Relaxed surfaces of Zn2Hf5N4 (P63/mmc)

Miller indices refer to the conventional cell with roughly a = 3.2 Å, c = 33.7 Å. A slab's termination, or an adsorbate's site, needn't be the most stable one. Unless it was free, the lattice is the bulk crystal's, which may come from another functional.

A (0001) slab (10 Hf, 8 N and 4 Zn atoms), relaxed in RPBE:
22
Lattice="3.2095 0 0 -1.6047 2.7795 0 0 0 47.3052" pbc="T T F"
Zn 1.605 0.926 7.538
Hf 0 1.853 9.736
N 0 0 11.078
Hf 1.605 0.926 12.373
N 0 1.853 13.676
Hf 0 0 15.078
N 0 1.853 16.487
Hf 1.605 0.926 17.8
N 0 0 19.084
Hf 0 1.853 20.419
Zn 1.605 0.926 22.663
Zn 0 1.853 24.642
Hf 1.605 0.926 26.886
N 0 0 28.222
Hf 0 1.853 29.506
N 1.605 0.926 30.818
Hf 0 0 32.227
N 1.605 0.926 33.629
Hf 0 1.853 34.932
N 0 0 36.227
Hf 1.605 0.926 37.57
Zn 0 1.853 39.767

A (0001) slab with H added as an adsorbate (1 H, 40 Hf, 32 N and 16 Zn atoms), relaxed in RPBE with the first 44 atoms held:
89
Lattice="6.4189 0 0 -3.2095 5.559 0 0 0 47.3052" pbc="T T F"
Zn 1.605 0.926 6.288
Zn 4.814 0.926 6.288
Zn 0 3.706 6.288
Zn 3.209 3.706 6.288
Hf 0 1.853 8.486
Hf 3.209 1.853 8.486
Hf -1.605 4.632 8.486
Hf 1.605 4.632 8.486
N 0 0 9.828
N 3.209 0 9.828
N -1.605 2.779 9.828
N 1.605 2.779 9.828
Hf 1.605 0.926 11.123
Hf 4.814 0.926 11.123
Hf 0 3.706 11.123
Hf 3.209 3.706 11.123
N 0 1.853 12.426
N 3.209 1.853 12.426
N -1.605 4.632 12.426
N 1.605 4.632 12.426
Hf 0 0 13.828
Hf 3.209 0 13.828
Hf -1.605 2.779 13.828
Hf 1.605 2.779 13.828
N 0 1.853 15.237
N 3.209 1.853 15.237
N -1.605 4.632 15.237
N 1.605 4.632 15.237
Hf 1.605 0.926 16.55
Hf 4.814 0.926 16.55
Hf 0 3.706 16.55
Hf 3.209 3.706 16.55
N 0 0 17.834
N 3.209 0 17.834
N -1.605 2.779 17.834
N 1.605 2.779 17.834
Hf 0 1.853 19.169
Hf 3.209 1.853 19.169
Hf -1.605 4.632 19.169
Hf 1.605 4.632 19.169
Zn 1.605 0.926 21.413
Zn 4.814 0.926 21.413
Zn 0 3.706 21.413
Zn 3.209 3.706 21.413
Zn -0.001 1.853 23.4
Zn 3.21 1.853 23.4
Zn -1.605 4.632 23.4
Zn 1.605 4.632 23.399
Hf 1.605 0.926 25.644
Hf 4.814 0.927 25.644
Hf 0 3.706 25.644
Hf 3.21 3.706 25.644
N 0 0 26.978
N 3.21 0 26.978
N -1.605 2.779 26.982
N 1.605 2.78 26.978
Hf 0.001 1.852 28.265
Hf 3.208 1.852 28.265
Hf -1.605 4.634 28.265
Hf 1.605 4.632 28.267
N 1.605 0.926 29.574
N 4.814 0.927 29.574
N 0 3.706 29.574
N 3.21 3.706 29.574
Hf 0.002 0.001 30.981
Hf 3.207 0.001 30.981
Hf -1.605 2.779 30.985
Hf 1.605 2.777 30.981
N 1.605 0.926 32.386
N 4.814 0.929 32.385
N -0.002 3.705 32.385
N 3.211 3.705 32.385
Hf 0.006 1.85 33.691
Hf 3.204 1.85 33.691
Hf -1.605 4.639 33.691
Hf 1.605 4.632 33.651
N 0.01 0.006 34.98
N 3.2 0.006 34.98
N -1.605 2.779 34.964
N 1.605 2.768 34.98
Hf 4.814 0.93 36.282
Hf -0.003 3.704 36.282
Hf 3.213 3.704 36.282
Hf 1.605 0.926 36.48
Zn 1.605 4.632 38.44
H 1.605 0.927 38.547
Zn -0.211 1.975 38.522
Zn 3.421 1.975 38.522
Zn -1.605 4.388 38.522

A (0001) slab with H added as an adsorbate (1 H, 40 Hf, 32 N and 16 Zn atoms), relaxed in RPBE with the first 44 atoms held:
89
Lattice="6.4189 0 0 -3.2095 5.559 0 0 0 47.3052" pbc="T T F"
Zn 1.605 0.926 6.288
Zn 4.814 0.926 6.288
Zn 0 3.706 6.288
Zn 3.209 3.706 6.288
Hf 0 1.853 8.486
Hf 3.209 1.853 8.486
Hf -1.605 4.632 8.486
Hf 1.605 4.632 8.486
N 0 0 9.828
N 3.209 0 9.828
N -1.605 2.779 9.828
N 1.605 2.779 9.828
Hf 1.605 0.926 11.123
Hf 4.814 0.926 11.123
Hf 0 3.706 11.123
Hf 3.209 3.706 11.123
N 0 1.853 12.426
N 3.209 1.853 12.426
N -1.605 4.632 12.426
N 1.605 4.632 12.426
Hf 0 0 13.828
Hf 3.209 0 13.828
Hf -1.605 2.779 13.828
Hf 1.605 2.779 13.828
N 0 1.853 15.237
N 3.209 1.853 15.237
N -1.605 4.632 15.237
N 1.605 4.632 15.237
Hf 1.605 0.926 16.55
Hf 4.814 0.926 16.55
Hf 0 3.706 16.55
Hf 3.209 3.706 16.55
N 0 0 17.834
N 3.209 0 17.834
N -1.605 2.779 17.834
N 1.605 2.779 17.834
Hf 0 1.853 19.169
Hf 3.209 1.853 19.169
Hf -1.605 4.632 19.169
Hf 1.605 4.632 19.169
Zn 1.605 0.926 21.413
Zn 4.814 0.926 21.413
Zn 0 3.706 21.413
Zn 3.209 3.706 21.413
Zn 0 1.854 23.398
Zn 3.21 1.853 23.398
Zn -1.604 4.633 23.398
Zn 1.605 4.633 23.398
Hf 1.606 0.928 25.64
Hf 4.815 0.928 25.64
Hf 0.001 3.708 25.641
Hf 3.21 3.707 25.638
N 0.001 0.002 26.972
N 3.21 0.001 26.972
N -1.604 2.781 26.972
N 1.605 2.781 26.972
Hf 0.001 1.854 28.26
Hf 3.21 1.854 28.258
Hf -1.604 4.634 28.258
Hf 1.606 4.634 28.258
N 1.604 0.929 29.568
N 4.816 0.929 29.568
N 0.001 3.706 29.568
N 3.21 3.708 29.568
Hf 3.21 0.002 30.971
Hf -1.606 2.783 30.978
Hf 1.608 2.783 30.978
Hf -3.209 5.558 30.978
N 1.606 0.928 32.378
N 4.815 0.928 32.378
N 0.001 3.708 32.378
N 3.211 3.708 32.377
Hf 0.001 1.855 33.662
Hf 3.211 1.852 33.677
Hf -1.602 4.636 33.677
Hf 1.604 4.636 33.677
N 0.001 0.003 34.969
N 3.21 0.002 34.977
N -1.603 2.781 34.969
N 1.605 2.781 34.969
Hf 1.599 0.933 36.308
Hf 4.823 0.933 36.31
Hf 0.001 3.7 36.306
Hf 3.21 3.707 36.349
Zn 3.214 1.939 38.503
Zn -1.682 4.594 38.502
Zn 1.685 4.598 38.502
Zn 0.003 1.858 38.639
H 0.014 1.882 40.219

A (0001) slab (40 Hf, 32 N and 16 Zn atoms), relaxed in RPBE with the first 44 atoms held:
88
Lattice="6.4189 0 0 -3.2095 5.559 0 0 0 47.3052" pbc="T T F"
Zn 1.605 0.926 6.288
Zn 4.814 0.926 6.288
Zn 0 3.706 6.288
Zn 3.209 3.706 6.288
Hf 0 1.853 8.486
Hf 3.209 1.853 8.486
Hf -1.605 4.632 8.486
Hf 1.605 4.632 8.486
N 0 0 9.828
N 3.209 0 9.828
N -1.605 2.779 9.828
N 1.605 2.779 9.828
Hf 1.605 0.926 11.123
Hf 4.814 0.926 11.123
Hf 0 3.706 11.123
Hf 3.209 3.706 11.123
N 0 1.853 12.426
N 3.209 1.853 12.426
N -1.605 4.632 12.426
N 1.605 4.632 12.426
Hf 0 0 13.828
Hf 3.209 0 13.828
Hf -1.605 2.779 13.828
Hf 1.605 2.779 13.828
N 0 1.853 15.237
N 3.209 1.853 15.237
N -1.605 4.632 15.237
N 1.605 4.632 15.237
Hf 1.605 0.926 16.55
Hf 4.814 0.926 16.55
Hf 0 3.706 16.55
Hf 3.209 3.706 16.55
N 0 0 17.834
N 3.209 0 17.834
N -1.605 2.779 17.834
N 1.605 2.779 17.834
Hf 0 1.853 19.169
Hf 3.209 1.853 19.169
Hf -1.605 4.632 19.169
Hf 1.605 4.632 19.169
Zn 1.605 0.926 21.413
Zn 4.814 0.926 21.413
Zn 0 3.706 21.413
Zn 3.209 3.706 21.413
Zn 0 1.853 23.4
Zn 3.21 1.853 23.4
Zn -1.605 4.632 23.4
Zn 1.605 4.632 23.399
Hf 1.605 0.926 25.642
Hf 4.814 0.926 25.642
Hf 0 3.706 25.642
Hf 3.209 3.706 25.642
N 0 0 26.977
N 3.209 0 26.977
N -1.605 2.779 26.977
N 1.605 2.779 26.977
Hf 0 1.853 28.265
Hf 3.209 1.853 28.265
Hf -1.605 4.632 28.265
Hf 1.605 4.632 28.264
N 1.605 0.926 29.573
N 4.814 0.926 29.573
N 0 3.706 29.573
N 3.209 3.706 29.573
Hf 0 0 30.982
Hf 3.209 0 30.982
Hf -1.605 2.779 30.982
Hf 1.605 2.78 30.982
N 1.605 0.926 32.382
N 4.814 0.926 32.382
N 0 3.706 32.382
N 3.209 3.706 32.382
Hf 0 1.853 33.679
Hf 3.209 1.853 33.679
Hf -1.605 4.632 33.679
Hf 1.605 4.632 33.68
N 0.001 0 34.979
N 3.209 0 34.979
N -1.605 2.779 34.978
N 1.605 2.779 34.979
Hf 1.605 0.926 36.324
Hf 4.814 0.926 36.321
Hf 0 3.706 36.321
Hf 3.209 3.706 36.321
Zn -0.014 1.861 38.514
Zn 3.224 1.861 38.514
Zn -1.605 4.616 38.514
Zn 1.605 4.632 38.511
